Relaxed surfaces of CrVO4 (Cmcm)

Miller indices refer to the conventional cell with roughly a = 5.6 Å, b = 8.2 Å, c = 6.0 Å. A slab's termination, or an adsorbate's site, needn't be the most stable one. Unless it was free, the lattice is the bulk crystal's, which may come from another functional.

A (010) slab with OH added as an adsorbate (4 Cr, 1 H, 17 O and 4 V atoms, net moment 1 μB), relaxed in r2SCAN with the first 15 atoms held:
26
Lattice="5.5683 0 0 0 5.9864 0 0 0 22.8" pbc="T T F"
O 3.972 4.799 6.105
O 1.16 4.294 6.364
V 2.634 4.631 7.149
Cr 5.159 3.982 7.306
O 0.208 2.243 7.752
O 3.298 3.352 8.145
O 5.438 5.55 8.307
O 2.596 5.903 8.262
V 0.132 1.086 8.945
O 4.213 1.407 9.872
O 1.555 1.384 10.021
Cr 2.903 2.946 10.104
Cr 2.903 5.939 10.179
O 1.555 4.378 10.262
O 4.213 4.4 10.411
V 0.138 4.389 11.373
O 2.943 0.082 12.115
O 2.886 2.724 12.054
O 0.138 3.101 12.3
O 0.163 5.811 12.365
V 2.921 1.42 13.083
Cr 0.134 0.354 14.071
O 1.567 1.323 14.226
O 4.304 1.38 14.194
H 0.089 4.026 14.381
O 0.089 4.825 14.935

A (010) slab (4 Cr, 16 O and 4 V atoms), relaxed in r2SCAN with the first 15 atoms held:
24
Lattice="5.5683 0 0 0 5.9864 0 0 0 22.8" pbc="T T F"
O 3.972 4.799 6.105
O 1.16 4.294 6.364
V 2.634 4.631 7.149
Cr 5.159 3.982 7.306
O 0.208 2.243 7.752
O 3.298 3.352 8.145
O 5.438 5.55 8.307
O 2.596 5.903 8.262
V 0.132 1.086 8.945
O 4.213 1.407 9.872
O 1.555 1.384 10.021
Cr 2.903 2.946 10.104
Cr 2.903 5.939 10.179
O 1.555 4.378 10.262
O 4.213 4.4 10.411
V 0.134 4.186 11.361
O 0.102 2.709 11.948
O 2.962 0.189 12.117
O 2.854 2.851 12.051
O 0.185 5.303 12.688
V 2.92 1.547 13.078
Cr 0.127 0.601 13.909
O 1.604 1.46 14.247
O 4.263 1.554 14.213

A (010) slab with OH added as an adsorbate (4 Cr, 1 H, 17 O and 4 V atoms, net moment 1 μB), relaxed in HSE06+D4 with the first 15 atoms held:
26
Lattice="5.5683 0 0 0 5.9864 0 0 0 22.8" pbc="T T F"
O 3.972 4.799 6.105
O 1.16 4.294 6.364
V 2.634 4.631 7.149
Cr 5.159 3.982 7.306
O 0.208 2.243 7.752
O 3.298 3.352 8.145
O 5.438 5.55 8.307
O 2.596 5.903 8.262
V 0.132 1.086 8.945
O 4.213 1.407 9.872
O 1.555 1.384 10.021
Cr 2.903 2.946 10.104
Cr 2.903 5.939 10.179
O 1.555 4.378 10.262
O 4.213 4.4 10.411
V 0.137 4.395 11.346
O 2.945 0.085 12.119
O 2.889 2.708 12.051
O 0.142 3.135 12.277
O 0.165 5.813 12.316
V 2.923 1.415 13.064
Cr 0.136 0.353 14.021
O 1.566 1.321 14.177
O 4.304 1.369 14.151
H 0.101 4.033 14.321
O 0.101 4.832 14.87
